Relaxed structures from a DFT study of a vacancy of Zn next to interstitial H in InGaZnO4 (P2/m)

They can include metastable forms and reference structures, such as a clean host or a free molecule. Learned potentials proposed many of the starting structures, and made any amorphous part.

A periodic cell (Ga24HIn24O96Zn23, net moment 1 μB), relaxed in HSE06:
168
Lattice="-6.6269 -7.6318 8.5523 -6.6422 7.5823 -8.6074 -3.3892 -9.5682 -8.6349" pbc="T T T"
O -9.885 -1.983 -14.874
Ga -8.362 -2.92 -14.526
O -13.361 -5.802 -12.833
O -6.732 -5.757 -12.801
O -9.997 -0.076 -12.827
O -9.968 -5.76 -12.693
O -11.641 -2.915 -12.739
O -8.319 -2.943 -12.678
O -8.309 2.816 -12.665
In -11.676 -4.822 -11.749
In -10.029 -1.956 -11.69
In -8.349 0.881 -11.715
In -8.361 -4.842 -11.585
In -6.674 -1.95 -11.57
O -11.7 -6.74 -10.726
O -8.379 -1.01 -10.657
O -8.364 -6.752 -10.555
O -10.032 -3.868 -10.555
O -6.694 -3.888 -10.629
Ga -13.291 -9.563 -8.672
Zn -5.011 -6.759 -8.685
Zn -11.663 -6.714 -8.741
Zn -8.346 -1.003 -8.677
Ga -8.364 -6.746 -8.604
Ga -10.027 -3.879 -8.615
Zn -6.679 -3.876 -8.642
Ga -5.024 -1.001 -8.573
Ga -6.689 1.847 -8.604
O -13.366 -7.708 -8.458
O -6.756 -7.717 -8.427
O -8.417 -4.858 -8.438
O -10.067 -1.994 -8.404
O -6.731 3.725 -8.403
O -9.978 -7.651 -8.322
O -11.63 -4.794 -8.304
O -4.973 -4.797 -8.284
O -6.632 -1.92 -8.303
O -8.287 0.934 -8.279
O -13.46 -9.676 -6.577
O -14.983 -6.769 -6.464
O -8.392 -6.744 -6.468
O -10.035 -3.899 -6.459
O -6.752 -9.592 -6.434
O -9.968 -9.546 -6.355
O -3.397 -3.877 -6.434
O -11.689 -1.034 -6.43
O -5.053 -1.014 -6.438
O -6.699 1.848 -6.426
O -8.345 4.672 -6.411
O -4.924 4.835 -6.374
Ga -3.331 -7.681 -6.26
O -11.603 -6.698 -6.345
O -4.969 -6.686 -6.306
O -13.245 -3.826 -6.328
O -6.614 -3.823 -6.35
O -8.259 -0.964 -6.335
O -9.925 1.882 -6.311
Ga -8.342 -10.517 -6.173
Zn -4.989 -10.499 -6.216
Ga -9.991 -7.665 -6.158
Ga -11.642 -4.813 -6.159
Zn -11.686 -10.531 -6.1
Zn -13.314 -7.705 -6.1
Zn -6.677 -7.666 -6.079
Zn -8.33 -4.813 -6.059
Ga -4.994 -4.812 -6.146
Zn -9.98 -1.958 -6.085
Ga -6.651 -1.941 -6.136
Zn -3.344 -1.942 -6.056
Ga -8.303 0.924 -6.144
Zn -4.994 0.927 -6.048
Zn -6.642 3.785 -6.043
O -8.366 -10.531 -4.225
O -9.995 -7.669 -4.213
O -11.645 -4.813 -4.209
O -5.018 -4.786 -4.197
O -13.297 -1.93 -4.182
O -6.658 -1.949 -4.194
O -8.314 0.913 -4.196
O -10.002 -13.357 -4.12
O -11.671 -10.508 -4.113
O -13.279 -7.712 -4.112
O -6.669 -7.64 -4.088
O -8.301 -4.795 -4.077
O -9.941 -1.951 -4.092
O -3.34 -1.928 -4.069
O -11.643 0.898 -4.05
O -4.965 0.939 -4.063
In -11.676 -12.432 -3.119
In -8.352 -12.42 -3.1
In -9.998 -9.577 -3.11
In -6.678 -9.57 -3.138
In -11.649 -6.725 -3.109
In -8.327 -6.716 -3.077
In -5.004 -6.706 -3.123
In -13.304 -3.874 -3.097
In -9.973 -3.865 -3.086
In -6.658 -3.851 -3.064
In -3.353 -3.845 -3.066
In -11.604 -1.02 -3.11
In -8.299 -0.994 -3.093
In -4.999 -0.981 -3.062
In -9.961 1.876 -3.091
In -6.642 1.88 -3.078
In -3.325 1.888 -3.053
In -1.718 -0.988 -3.049
O -11.705 -14.356 -2.131
O -6.699 -11.474 -2.113
O -8.35 -8.64 -2.098
O -10.006 -5.776 -2.087
O -3.375 -5.763 -2.081
O -11.652 -2.913 -2.09
O -5.021 -2.896 -2.058
O -6.672 -0.036 -2.077
O -8.354 -14.332 -1.996
O -10.009 -11.477 -1.986
O -11.63 -8.619 -1.965
O -5.028 -8.602 -1.967
O -13.302 -5.788 -1.994
O -6.657 -5.754 -1.958
O -8.316 -2.89 -1.953
O -9.952 -0.038 -1.978
O -1.685 -2.878 -1.945
O -3.334 -0.017 -1.949
Zn -6.682 -11.458 -0.13
Zn -8.326 -8.62 -0.118
Zn -9.973 -5.767 -0.103
Zn -3.351 -5.742 -0.1
Zn -11.648 -2.953 -0.097
Zn -4.984 -2.875 -0.069
Zn -6.62 -0.014 -0.09
Ga -8.374 -14.347 -0.042
Ga -10.007 -11.5 -0.038
Ga -5.032 -8.606 -0.032
Ga -6.672 -5.756 -0.02
Ga -8.322 -2.896 -0.014
Ga -1.7 -2.855 0.009
O -11.531 -0.956 -0.032
Ga -3.311 -0.036 0.01
O -8.381 -12.451 0.152
O -10.04 -9.611 0.174
O -11.696 -6.745 0.173
O -5.065 -6.731 0.198
O -6.715 -3.874 0.191
O -8.335 -1.006 0.188
O -1.777 -1.03 0.234
O -9.947 -15.216 0.296
O -6.622 -9.528 0.299
O -8.269 -6.683 0.292
O -9.921 -3.828 0.293
O -3.287 -3.819 0.315
O -4.938 -0.934 0.314
O -8.347 -2.897 2.142
O -6.694 -5.759 2.159
O -8.254 -8.567 2.266
O -9.894 -5.708 2.265
O -4.919 -2.834 2.258
Ga -9.942 -3.82 2.446
Zn -8.315 -12.423 2.503
Ga -6.643 -9.534 2.459
Ga -8.285 -6.688 2.459
Zn -4.994 -6.683 2.547
Zn -6.634 -3.818 2.526
Ga -3.307 -3.812 2.46
O -8.272 -6.706 4.416
In -6.637 -5.686 5.527
O -6.683 -7.644 6.572
H -6.737 -7.643 7.543

A periodic cell (Ga24HIn24O96Zn23, charge +2, net moment 1 μB), relaxed in HSE06:
168
Lattice="-6.6269 -7.6318 8.5523 -6.6422 7.5823 -8.6074 -3.3892 -9.5682 -8.6349" pbc="T T T"
O -9.953 -1.937 -14.883
Ga -8.407 -2.893 -14.563
O -13.337 -5.78 -12.84
O -6.729 -5.748 -12.799
O -9.984 -5.747 -12.704
O -11.634 -2.906 -12.666
O -8.357 -2.917 -12.7
O -10.003 -0.071 -12.737
O -8.31 2.813 -12.636
In -11.669 -4.829 -11.687
In -8.363 -4.83 -11.612
In -10.019 -1.966 -11.583
In -6.686 -1.939 -11.591
In -8.333 0.892 -11.628
O -11.689 -6.739 -10.711
O -8.358 -6.741 -10.561
O -6.705 -3.877 -10.64
O -8.365 -1.011 -10.616
O -10.024 -3.882 -10.524
Ga -13.358 -9.567 -8.709
Zn -11.674 -6.711 -8.724
Zn -5.057 -6.726 -8.7
Zn -6.681 -3.87 -8.652
Ga -6.803 -9.553 -8.643
Ga -8.391 -6.723 -8.613
Ga -10.035 -3.877 -8.576
Zn -8.342 -1.012 -8.629
Ga -5.024 -0.997 -8.577
Ga -6.668 1.827 -8.575
Ga -8.336 4.622 -8.608
O -13.391 -7.702 -8.472
O -6.773 -7.694 -8.451
O -8.417 -4.849 -8.413
O -10.077 -1.992 -8.393
O -6.723 3.707 -8.394
O -9.987 -7.648 -8.321
O -11.65 -4.786 -8.287
O -4.965 -4.803 -8.306
O -6.621 -1.927 -8.288
O -8.282 0.935 -8.252
O -13.506 -9.665 -6.619
O -6.706 -9.626 -6.533
O -15.075 -6.788 -6.533
O -8.384 -6.766 -6.47
O -10.043 -3.904 -6.45
O -8.353 4.75 -6.484
O -9.972 -9.552 -6.376
O -11.631 -6.709 -6.362
O -4.927 -6.714 -6.39
O -3.399 -3.893 -6.438
O -6.599 -3.837 -6.351
O -11.688 -1.036 -6.405
O -5.057 -1.006 -6.43
O -6.686 1.859 -6.416
O -4.936 4.861 -6.401
O -13.263 -3.818 -6.282
O -8.258 -0.972 -6.328
O -9.928 1.886 -6.279
Ga -8.35 -10.515 -6.187
Ga -10.005 -7.668 -6.177
Zn -11.722 -10.515 -6.13
Zn -13.351 -7.704 -6.113
Zn -6.67 -7.672 -6.083
Ga -11.653 -4.821 -6.15
Zn -8.326 -4.821 -6.078
Ga -4.991 -4.819 -6.141
Zn -9.975 -1.965 -6.05
Zn -3.364 -1.952 -6.089
Ga -6.644 -1.949 -6.139
Ga -8.291 0.922 -6.133
Zn -6.641 3.802 -6.05
Zn -4.997 -10.487 -6.019
Ga -3.351 -7.677 -6.033
Zn -4.979 0.927 -6.03
O -9.996 -13.264 -4.159
O -8.331 -10.492 -4.249
O -10.003 -7.671 -4.235
O -11.647 -4.835 -4.211
O -5.018 -4.835 -4.196
O -6.652 -1.963 -4.194
O -8.292 0.922 -4.199
O -11.685 -10.481 -4.138
O -13.316 -7.693 -4.123
O -6.639 -7.657 -4.104
O -8.29 -4.808 -4.095
O -9.93 -1.96 -4.066
O -3.393 -1.976 -4.087
O -13.272 -1.893 -4.095
O -11.685 0.863 -3.967
O -4.931 0.926 -4.035
In -1.772 -1.049 -3.177
In -11.686 -12.391 -3.134
In -8.334 -12.375 -3.118
In -10.007 -9.564 -3.136
In -6.679 -9.555 -3.084
In -11.651 -6.733 -3.116
In -8.33 -6.725 -3.12
In -13.281 -3.888 -3.076
In -9.955 -3.893 -3.09
In -6.663 -3.861 -3.074
In -3.373 -3.875 -3.058
In -8.275 -0.999 -3.093
In -5.014 -0.997 -3.057
In -9.94 1.878 -3.091
In -6.631 1.883 -3.08
In -5.024 -6.709 -3.042
In -11.541 -1.053 -3
In -3.311 1.9 -3.043
O -11.66 -14.352 -2.15
O -6.703 -11.463 -2.088
O -8.36 -8.628 -2.104
O -9.989 -5.807 -2.095
O -11.616 -3.005 -2.079
O -5.023 -2.915 -2.052
O -6.65 -0.035 -2.072
O -8.352 -14.296 -2.028
O -10.004 -11.451 -2
O -11.637 -8.619 -1.971
O -13.295 -5.796 -1.968
O -3.378 -5.761 -2.037
O -9.852 -0.001 -1.993
O -5.042 -8.6 -1.917
O -6.677 -5.765 -1.949
O -8.302 -2.909 -1.945
O -1.685 -2.838 -1.927
O -3.253 -0.046 -1.934
O -12.553 -0.385 -1.183
H -9.832 -16.189 -0.319
Ga -8.336 -14.312 -0.072
Ga -10.009 -11.486 -0.054
Zn -6.692 -11.44 -0.104
Zn -8.334 -8.609 -0.138
Zn -9.966 -5.769 -0.123
Zn -3.362 -5.771 -0.055
Zn -11.651 -2.925 -0.101
Zn -5 -2.89 -0.071
O -11.69 -0.881 -0.122
Zn -6.682 -0.015 -0.089
Ga -5.045 -8.607 0.028
Ga -6.679 -5.761 -0.023
Ga -8.339 -2.902 -0.012
O -9.939 -15.301 0.104
O -8.394 -12.452 0.15
O -10.032 -9.602 0.192
O -11.674 -6.748 0.189
O -5.085 -6.729 0.231
O -6.725 -3.89 0.222
O -8.392 -1.012 0.188
O -1.813 -1.044 0.196
O -6.652 -9.516 0.344
O -8.263 -6.689 0.349
O -9.937 -3.841 0.312
O -3.297 -3.838 0.325
O -4.974 -0.935 0.291
O -8.362 -2.882 2.135
O -4.909 -2.82 2.24
O -6.686 -5.754 2.254
O -9.873 -5.71 2.335
O -8.259 -8.567 2.385
Ga -9.95 -3.813 2.44
Zn -8.328 -12.428 2.53
Ga -6.643 -9.528 2.49
Ga -8.273 -6.687 2.46
Zn -6.644 -3.791 2.479
Ga -3.309 -3.801 2.463
Zn -4.993 -6.692 2.593
O -8.204 -6.734 4.512
In -6.61 -5.565 5.411

A periodic cell (Ga24HIn24O96Zn23, charge +1), relaxed in HSE06:
168
Lattice="-6.6269 -7.6318 8.5523 -6.6422 7.5823 -8.6074 -3.3892 -9.5682 -8.6349" pbc="T T T"
O -9.927 -1.93 -14.865
Ga -8.399 -2.896 -14.564
O -13.371 -5.808 -12.825
O -6.726 -5.757 -12.793
O -9.958 -5.762 -12.695
O -11.633 -2.906 -12.729
O -8.341 -2.931 -12.7
O -10 -0.059 -12.74
O -8.309 2.797 -12.645
In -11.672 -4.823 -11.758
In -8.361 -4.838 -11.597
In -10.031 -1.978 -11.634
In -6.689 -1.945 -11.588
In -8.335 0.888 -11.625
O -11.687 -6.724 -10.723
O -8.352 -6.749 -10.552
O -6.703 -3.883 -10.631
O -8.378 -1.023 -10.628
O -10.032 -3.881 -10.538
Ga -14.978 -6.738 -8.671
Zn -11.667 -6.707 -8.741
Zn -5.069 -6.745 -8.689
Ga -8.377 -6.748 -8.604
Ga -10.036 -3.882 -8.596
Zn -6.682 -3.876 -8.645
Zn -8.346 -1.012 -8.643
Ga -5.025 -0.992 -8.575
Ga -6.679 1.854 -8.572
O -13.382 -7.704 -8.475
O -6.767 -7.727 -8.445
O -8.42 -4.859 -8.423
O -10.078 -1.997 -8.39
O -6.743 3.734 -8.402
O -9.99 -7.651 -8.322
O -11.651 -4.786 -8.285
O -4.967 -4.812 -8.3
O -6.623 -1.928 -8.292
O -8.283 0.932 -8.261
O -13.493 -9.668 -6.615
O -15.068 -6.788 -6.539
O -8.394 -6.756 -6.473
O -10.042 -3.905 -6.451
O -9.989 -9.551 -6.369
O -6.775 -9.581 -6.428
O -11.632 -6.707 -6.357
O -4.926 -6.713 -6.382
O -3.398 -3.892 -6.443
O -6.6 -3.838 -6.353
O -11.691 -1.039 -6.4
O -5.054 -1.01 -6.438
O -6.683 1.85 -6.432
O -8.345 4.668 -6.38
O -4.928 4.857 -6.4
O -13.261 -3.815 -6.274
O -8.257 -0.974 -6.331
O -9.936 1.869 -6.288
Ga -8.361 -10.511 -6.178
Zn -5.016 -10.501 -6.214
Ga -10.008 -7.67 -6.175
Ga -11.653 -4.819 -6.152
Zn -11.721 -10.519 -6.121
Zn -13.348 -7.709 -6.114
Zn -6.68 -7.667 -6.074
Zn -8.33 -4.819 -6.075
Ga -4.989 -4.822 -6.138
Zn -9.977 -1.966 -6.061
Zn -3.358 -1.951 -6.08
Ga -6.644 -1.949 -6.142
Ga -8.292 0.922 -6.14
Ga -3.349 -7.68 -6.038
Zn -4.98 0.926 -6.036
Zn -6.637 3.791 -6.045
O -10.005 -13.282 -4.15
O -8.37 -10.513 -4.229
O -10.003 -7.671 -4.23
O -11.647 -4.835 -4.211
O -5.015 -4.83 -4.195
O -6.646 -1.964 -4.199
O -8.288 0.923 -4.207
O -11.687 -10.489 -4.126
O -13.314 -7.698 -4.122
O -6.641 -7.629 -4.09
O -8.289 -4.807 -4.091
O -9.925 -1.961 -4.073
O -3.381 -1.973 -4.088
O -13.28 -1.886 -4.089
O -11.683 0.863 -3.968
O -4.941 0.93 -4.049
In -11.688 -12.403 -3.127
In -8.341 -12.385 -3.108
In -10.009 -9.568 -3.123
In -6.675 -9.565 -3.148
In -11.652 -6.732 -3.117
In -8.329 -6.726 -3.106
In -13.289 -3.888 -3.073
In -9.955 -3.893 -3.091
In -6.658 -3.86 -3.07
In -3.365 -3.873 -3.054
In -1.774 -1.053 -3.111
In -8.267 -0.999 -3.102
In -5.004 -0.993 -3.054
In -9.939 1.875 -3.084
In -6.63 1.881 -3.075
In -5.021 -6.708 -3.033
In -11.534 -1.055 -3.007
In -3.315 1.886 -3.034
O -11.662 -14.362 -2.141
O -6.693 -11.462 -2.111
O -8.349 -8.637 -2.109
O -9.99 -5.807 -2.092
O -11.613 -3.009 -2.084
O -5.023 -2.915 -2.051
O -6.649 -0.037 -2.073
O -8.36 -14.304 -2.014
O -10.013 -11.462 -1.987
O -11.64 -8.618 -1.968
O -13.295 -5.799 -1.968
O -3.379 -5.762 -2.033
O -9.826 0.001 -2
O -3.291 -0.042 -1.956
O -5.04 -8.611 -1.935
O -6.676 -5.757 -1.942
O -8.3 -2.909 -1.949
O -1.692 -2.871 -1.948
O -12.495 -0.352 -1.207
H -9.841 -16.198 -0.298
Zn -6.685 -11.439 -0.134
Zn -8.326 -8.614 -0.141
Zn -9.967 -5.767 -0.118
Zn -11.665 -2.921 -0.101
Zn -4.983 -2.88 -0.062
O -11.661 -0.876 -0.133
Ga -9.949 -0.002 -0.08
Zn -6.655 -0.022 -0.086
Ga -10.011 -11.49 -0.046
Ga -5.044 -8.611 0.004
Ga -6.677 -5.76 -0.015
Zn -3.356 -5.746 -0.048
Ga -8.335 -2.904 -0.013
Ga -1.703 -2.85 0.015
Ga -3.329 -0.05 0.015
O -9.943 -15.306 0.119
O -8.387 -12.452 0.148
O -10.033 -9.603 0.186
O -11.679 -6.74 0.184
O -5.082 -6.735 0.22
O -6.721 -3.888 0.223
O -8.377 -1.016 0.186
O -6.643 -9.522 0.338
O -8.264 -6.69 0.341
O -9.936 -3.837 0.308
O -3.285 -3.822 0.334
O -1.815 -1.042 0.274
O -4.959 -0.934 0.303
O -8.36 -2.887 2.141
O -6.686 -5.759 2.244
O -9.868 -5.713 2.331
O -4.914 -2.825 2.256
O -8.256 -8.569 2.359
Ga -9.948 -3.815 2.446
Zn -8.323 -12.428 2.526
Ga -6.643 -9.527 2.5
Ga -8.27 -6.694 2.47
Zn -6.639 -3.792 2.487
Ga -3.309 -3.813 2.465
Zn -4.994 -6.698 2.595
O -8.199 -6.748 4.516
In -6.611 -5.58 5.427

A periodic cell (Ga24HIn24O96Zn23, net moment 1 μB), relaxed in HSE06:
168
Lattice="-6.6269 -7.6318 8.5523 -6.6422 7.5823 -8.6074 -3.3892 -9.5682 -8.6349" pbc="T T T"
O -9.931 -1.928 -14.862
Ga -8.394 -2.891 -14.588
O -13.366 -5.81 -12.831
O -6.743 -5.748 -12.812
O -9.969 -5.76 -12.702
O -11.64 -2.905 -12.73
O -8.344 -2.925 -12.714
O -10.001 -0.052 -12.746
O -8.307 2.799 -12.662
In -11.68 -4.824 -11.761
In -8.365 -4.832 -11.613
In -10.031 -1.973 -11.647
In -6.687 -1.95 -11.604
In -8.334 0.896 -11.634
O -11.692 -6.727 -10.725
O -8.369 -6.738 -10.553
O -6.706 -3.881 -10.639
O -8.373 -1.021 -10.642
O -10.032 -3.879 -10.549
Ga -13.312 -9.572 -8.707
Ga -14.974 -6.745 -8.668
Zn -11.662 -6.712 -8.745
Zn -5.078 -6.743 -8.685
Zn -6.679 -3.876 -8.654
Zn -8.342 -1.013 -8.656
Ga -6.735 -9.606 -8.616
Ga -8.381 -6.74 -8.607
Ga -10.03 -3.878 -8.606
Ga -5.023 -0.997 -8.581
Ga -6.686 1.855 -8.583
O -13.371 -7.707 -8.45
O -6.779 -7.715 -8.404
O -8.417 -4.854 -8.423
O -10.065 -1.999 -8.409
O -6.74 3.734 -8.389
O -9.986 -7.653 -8.32
O -11.636 -4.793 -8.297
O -4.966 -4.807 -8.286
O -6.623 -1.928 -8.29
O -8.286 0.929 -8.277
O -13.467 -9.664 -6.583
O -15.065 -6.788 -6.536
O -8.405 -6.742 -6.459
O -10.042 -3.894 -6.452
O -6.783 -9.579 -6.406
O -9.986 -9.544 -6.35
O -11.623 -6.704 -6.353
O -4.929 -6.702 -6.372
O -3.398 -3.869 -6.431
O -11.688 -1.037 -6.444
O -5.04 -1.016 -6.436
O -6.695 1.848 -6.442
O -8.349 4.671 -6.381
O -4.934 4.856 -6.394
O -13.256 -3.828 -6.316
O -6.603 -3.834 -6.349
O -8.257 -0.973 -6.332
O -9.934 1.872 -6.309
Ga -8.365 -10.518 -6.167
Zn -5.023 -10.498 -6.213
Ga -10.005 -7.667 -6.159
Ga -11.648 -4.817 -6.157
Zn -11.707 -10.529 -6.113
Zn -13.341 -7.705 -6.114
Zn -6.689 -7.659 -6.069
Zn -8.334 -4.809 -6.064
Ga -4.986 -4.81 -6.135
Ga -6.639 -1.945 -6.143
Ga -8.299 0.921 -6.145
Zn -4.991 0.928 -6.051
Zn -6.64 3.79 -6.053
Ga -3.352 -7.676 -6.046
Zn -9.984 -1.956 -6.049
Zn -3.334 -1.932 -6.029
O -8.378 -10.532 -4.217
O -10.001 -7.671 -4.215
O -11.643 -4.833 -4.218
O -5.005 -4.81 -4.194
O -6.637 -1.955 -4.202
O -8.291 0.924 -4.213
O -10.009 -13.376 -4.112
O -11.676 -10.508 -4.119
O -13.309 -7.693 -4.123
O -6.645 -7.623 -4.082
O -8.29 -4.798 -4.082
O -13.267 -1.922 -4.149
O -9.942 -1.944 -4.065
O -4.968 0.943 -4.07
O -3.301 -1.911 -4.044
O -11.644 0.869 -4.009
In -11.684 -12.43 -3.131
In -8.357 -12.424 -3.109
In -10.006 -9.576 -3.109
In -6.682 -9.569 -3.141
In -11.651 -6.726 -3.112
In -8.328 -6.718 -3.084
In -13.292 -3.873 -3.097
In -9.961 -3.876 -3.089
In -6.65 -3.85 -3.066
In -3.338 -3.834 -3.06
In -8.272 -0.993 -3.107
In -4.982 -0.978 -3.063
In -9.948 1.871 -3.09
In -6.64 1.882 -3.078
In -3.339 1.897 -3.058
In -5.018 -6.694 -3.032
In -11.579 -1.028 -2.992
In -1.678 -0.947 -2.999
O -11.72 -14.348 -2.12
O -6.704 -11.477 -2.116
O -8.349 -8.638 -2.102
O -9.998 -5.792 -2.088
O -11.624 -2.999 -2.088
O -5.013 -2.9 -2.059
O -6.649 -0.036 -2.078
O -8.348 -14.323 -1.994
O -10.016 -11.48 -1.988
O -11.646 -8.621 -1.976
O -13.297 -5.788 -1.978
O -3.37 -5.741 -2.046
O -8.296 -2.894 -1.957
O -9.824 0.004 -1.988
O -5.033 -8.609 -1.948
O -6.67 -5.746 -1.942
O -1.677 -2.877 -1.934
O -3.348 0 -1.93
O -12.469 -0.377 -1.12
H -9.843 -16.202 -0.277
Zn -6.681 -11.452 -0.137
Zn -8.323 -8.618 -0.117
Zn -9.98 -5.75 -0.105
Zn -3.355 -5.738 -0.06
Zn -11.662 -2.921 -0.109
Zn -4.986 -2.876 -0.067
Zn -6.643 -0.019 -0.095
Ga -10.012 -11.487 -0.046
Ga -5.036 -8.612 -0.003
Ga -6.672 -5.754 0.001
Ga -8.32 -2.896 -0.021
Ga -1.703 -2.848 0.013
O -11.595 -0.905 -0.048
O -9.947 -15.306 0.139
O -8.393 -12.456 0.158
O -10.04 -9.608 0.16
O -11.695 -6.748 0.167
O -5.069 -6.734 0.187
O -6.714 -3.873 0.201
O -8.353 -1.013 0.2
O -6.628 -9.536 0.302
O -8.275 -6.68 0.301
O -9.927 -3.807 0.288
O -3.291 -3.814 0.336
O -1.838 -1.039 0.28
O -4.966 -0.938 0.329
O -6.687 -5.767 2.16
O -9.91 -5.692 2.236
O -8.348 -2.899 2.151
O -8.248 -8.569 2.267
O -4.927 -2.834 2.275
Ga -8.299 -6.681 2.433
Ga -9.954 -3.805 2.431
Zn -8.323 -12.423 2.512
Ga -6.641 -9.532 2.485
Zn -6.64 -3.821 2.53
Ga -3.313 -3.813 2.462
Zn -4.998 -6.697 2.585
O -8.319 -6.675 4.385
In -6.658 -5.706 5.513

A periodic cell (Ga24HIn24O96Zn23, charge +1, net moment 2 μB), relaxed in HSE06:
168
Lattice="-6.6269 -7.6318 8.5523 -6.6422 7.5823 -8.6074 -3.3892 -9.5682 -8.6349" pbc="T T T"
O -9.971 -1.945 -14.874
O -13.357 -5.818 -12.82
O -6.694 -5.79 -12.79
O -11.659 -2.931 -12.842
O -8.345 -2.942 -12.843
O -10 -5.793 -12.71
O -8.306 2.84 -12.652
In -9.992 -1.961 -11.782
In -11.675 -4.854 -11.742
In -8.356 -4.821 -11.7
In -6.693 -1.958 -11.704
In -8.343 0.901 -11.698
O -11.696 -6.747 -10.702
O -6.722 -3.869 -10.686
O -8.375 -1.025 -10.715
O -8.361 -6.729 -10.573
O -10.039 -3.855 -10.632
Zn -11.682 -6.728 -8.707
Zn -5.023 -6.741 -8.652
Ga -10.034 -3.867 -8.668
Zn -6.695 -3.853 -8.697
Zn -8.344 -1.012 -8.723
Ga -13.371 -9.62 -8.629
Ga -6.74 -9.593 -8.622
Ga -8.387 -6.718 -8.628
Ga -5.034 -1.008 -8.602
Ga -6.684 1.829 -8.587
O -13.387 -7.727 -8.46
O -8.428 -4.834 -8.464
O -10.063 -1.994 -8.45
O -6.774 -7.707 -8.405
O -6.726 3.717 -8.355
O -9.978 -7.653 -8.331
O -11.624 -4.785 -8.347
O -4.988 -4.767 -8.307
O -6.641 -1.915 -8.305
O -8.287 0.915 -8.29
O -13.355 -9.595 -6.461
O -14.994 -6.741 -6.47
O -8.403 -6.719 -6.481
O -10.042 -3.882 -6.47
O -6.756 -9.578 -6.436
O -9.955 -9.537 -6.365
O -11.598 -6.67 -6.376
O -4.994 -6.654 -6.367
O -3.397 -3.871 -6.447
O -11.681 -1.042 -6.44
O -5.054 -1.027 -6.433
O -6.701 1.81 -6.423
O -8.343 4.666 -6.394
Ga -14.969 -10.547 -6.276
O -13.239 -3.819 -6.342
O -6.627 -3.812 -6.349
O -8.271 -0.976 -6.322
O -9.924 1.863 -6.306
O -4.921 4.729 -6.308
Ga -8.355 -10.528 -6.169
Zn -5.019 -10.512 -6.22
Ga -9.993 -7.654 -6.165
Ga -3.346 -7.633 -6.227
Ga -5.01 -4.771 -6.151
Zn -11.67 -10.541 -6.107
Zn -13.308 -7.67 -6.097
Zn -6.697 -7.635 -6.097
Ga -11.632 -4.794 -6.148
Zn -8.343 -4.789 -6.066
Zn -9.982 -1.959 -6.061
Ga -6.658 -1.936 -6.134
Zn -3.344 -1.935 -6.054
Ga -8.306 0.899 -6.122
Zn -6.628 3.749 -6.058
Zn -4.986 0.905 -6.038
O -8.357 -10.531 -4.228
O -10.001 -7.663 -4.225
O -3.371 -7.624 -4.241
O -11.644 -4.804 -4.2
O -5.015 -4.789 -4.205
O -13.282 -1.933 -4.161
O -6.659 -1.948 -4.183
O -8.312 0.904 -4.172
O -10.006 -13.376 -4.105
O -11.636 -10.529 -4.119
O -13.281 -7.656 -4.113
O -6.663 -7.64 -4.12
O -8.306 -4.791 -4.081
O -9.949 -1.957 -4.064
O -3.33 -1.926 -4.058
O -11.638 0.886 -4.025
O -4.954 0.926 -4.044
In -11.67 -12.434 -3.105
In -8.352 -12.425 -3.106
In -10.005 -9.571 -3.108
In -6.693 -9.555 -3.146
In -11.649 -6.72 -3.088
In -8.334 -6.707 -3.097
In -5.009 -6.7 -3.104
In -13.292 -3.87 -3.08
In -9.971 -3.866 -3.064
In -6.662 -3.852 -3.067
In -3.355 -3.841 -3.062
In -8.303 -1.002 -3.061
In -5 -0.993 -3.057
In -1.7 -0.986 -3.055
In -9.959 1.853 -3.055
In -6.636 1.862 -3.053
In -11.593 -1.024 -3.049
In -3.319 1.885 -3.04
O -11.695 -14.365 -2.084
O -6.667 -11.456 -2.141
O -8.347 -8.629 -2.114
O -10.002 -5.783 -2.084
O -3.372 -5.759 -2.077
O -5.015 -2.905 -2.051
O -6.661 -0.049 -2.053
O -8.353 -14.326 -1.985
O -9.995 -11.477 -1.991
O -11.653 -8.631 -1.992
O -5.014 -8.636 -2.029
O -13.306 -5.772 -1.975
O -6.66 -5.764 -1.971
O -11.654 -2.924 -2.045
O -8.309 -2.904 -1.942
O -1.68 -2.856 -1.908
O -9.957 -0.05 -1.943
O -3.308 -0.029 -1.915
Zn -6.675 -11.451 -0.132
Zn -8.324 -8.617 -0.125
Ga -5.027 -8.62 -0.068
Zn -9.97 -5.775 -0.099
Zn -3.35 -5.763 -0.089
Zn -11.64 -2.889 -0.063
Zn -4.991 -2.893 -0.063
Zn -6.652 -0.026 -0.065
Ga -8.364 -14.339 -0.034
Ga -10.006 -11.488 -0.045
Ga -6.669 -5.77 -0.025
Ga -8.323 -2.911 0.001
Ga -1.699 -2.899 0.018
O -8.373 -12.439 0.134
O -10.039 -9.6 0.158
O -11.691 -6.759 0.167
O -5.064 -6.752 0.157
O -6.708 -3.892 0.196
O -8.354 -1.025 0.202
O -9.953 -15.21 0.312
O -6.618 -9.524 0.269
O -8.263 -6.691 0.296
O -9.918 -3.848 0.304
O -3.288 -3.835 0.338
O -1.822 -1.059 0.344
O -4.947 -0.948 0.332
O -11.522 -1.004 0.357
O -6.677 -5.781 2.165
O -8.336 -2.917 2.15
O -8.242 -8.58 2.282
O -9.883 -5.745 2.281
O -4.917 -2.844 2.275
Ga -9.922 -3.859 2.445
Zn -8.312 -12.399 2.516
Ga -6.628 -9.532 2.473
Ga -8.27 -6.703 2.466
Zn -6.635 -3.841 2.537
Ga -3.318 -3.836 2.476
Zn -4.989 -6.706 2.577
O -8.259 -6.709 4.44
In -6.627 -5.697 5.549
O -6.667 -7.654 6.617
H -6.65 -7.643 7.589
